Relaxed structures: InAs/AlAs0.25Sb0.75 on InP(001)

Each layer is strained to the substrate's lattice, and an alloy is one quasirandom cell.

A superlattice of the two layers (Al24As30In24Sb18), relaxed in r2SCAN:
96
Lattice="8.3226 0 0 0 8.3226 0 0 0 37.4661" pbc="T T T"
In 0.003 0.058 0.736
In 0.035 4.095 0.69
In 4.13 4.172 0.792
In 4.165 8.311 0.841
As 6.272 4.153 2.294
As 2.054 0.008 2.362
As 6.276 0.01 2.357
As 2.052 4.151 2.356
In 2.078 2.08 3.946
In 6.247 2.099 3.922
In 2.054 6.241 3.925
In 6.272 6.226 3.903
As 4.168 2.085 5.506
As 8.317 2.085 5.516
As 4.169 6.238 5.47
As 8.318 6.238 5.524
In 8.32 0.003 7.092
In 0 4.159 7.098
In 4.162 4.171 7.076
In 4.164 8.313 7.07
As 2.087 4.163 8.665
As 6.236 4.162 8.664
As 2.086 8.322 8.664
As 6.236 8.322 8.664
In 2.082 2.083 10.246
In 6.24 2.081 10.241
In 2.081 6.24 10.247
In 6.241 6.241 10.241
As 4.165 2.087 11.825
As 8.318 2.087 11.827
As 4.165 6.236 11.821
As 8.318 6.235 11.821
In 4.162 -0.001 13.388
In 4.178 4.163 13.412
In 8.304 4.165 13.418
In 8.32 8.319 13.394
As 2.083 4.169 14.969
As 6.237 4.169 15.031
As 2.084 8.315 14.96
As 6.237 8.316 14.971
In 2.08 2.079 16.523
In 2.095 6.244 16.549
In 6.238 2.051 16.573
In 6.226 6.275 16.597
As 0.022 2.056 18.143
As 0.023 6.27 18.146
As 4.134 2.055 18.152
As 4.136 6.267 18.202
Al 0.008 4.166 19.432
Al 4.149 4.139 19.478
Al 0.093 8.322 19.532
Al 4.057 0.023 19.574
As 2.054 0.024 21.045
Sb 6.257 0.016 21.047
Sb 6.262 4.141 21.042
Sb 2.057 4.152 21.058
Al 2.07 6.356 22.511
Al 1.982 1.984 22.572
Al 6.243 6.24 22.609
Al 6.354 2.076 22.668
As 0.029 2.061 24.109
Sb 4.144 2.066 24.099
Sb 0.022 6.253 24.17
Sb 4.131 6.257 24.162
Al 0.002 0.128 25.639
Al 0.018 4.026 25.62
Al 4.162 0.033 25.738
Al 4.145 4.129 25.716
Sb 2.056 0.067 27.284
Sb 6.269 0.068 27.283
Sb 2.055 4.089 27.287
Sb 6.267 4.095 27.281
Al 2.064 6.241 28.769
Al 6.26 6.255 28.79
Al 2.079 2.076 28.984
Al 6.242 2.065 28.998
As 0.013 2.056 30.37
As 4.146 2.056 30.368
Sb 0.014 6.262 30.385
Sb 4.148 6.261 30.376
Al 0.004 4.047 31.805
Al 4.157 4.035 31.823
Al 0.09 0.112 31.894
Al 4.064 0.125 31.91
As 2.064 0.086 33.387
Sb 6.25 0.067 33.406
Sb 2.069 4.116 33.413
Sb 6.255 4.089 33.41
Al 2.082 6.373 34.798
Al 6.232 6.243 34.907
Al 1.987 1.988 34.985
Al 6.358 2.073 35.1
Sb 0.028 6.262 36.431
As 0.042 2.053 36.498
Sb 4.142 2.057 36.504
Sb 4.125 6.267 36.45
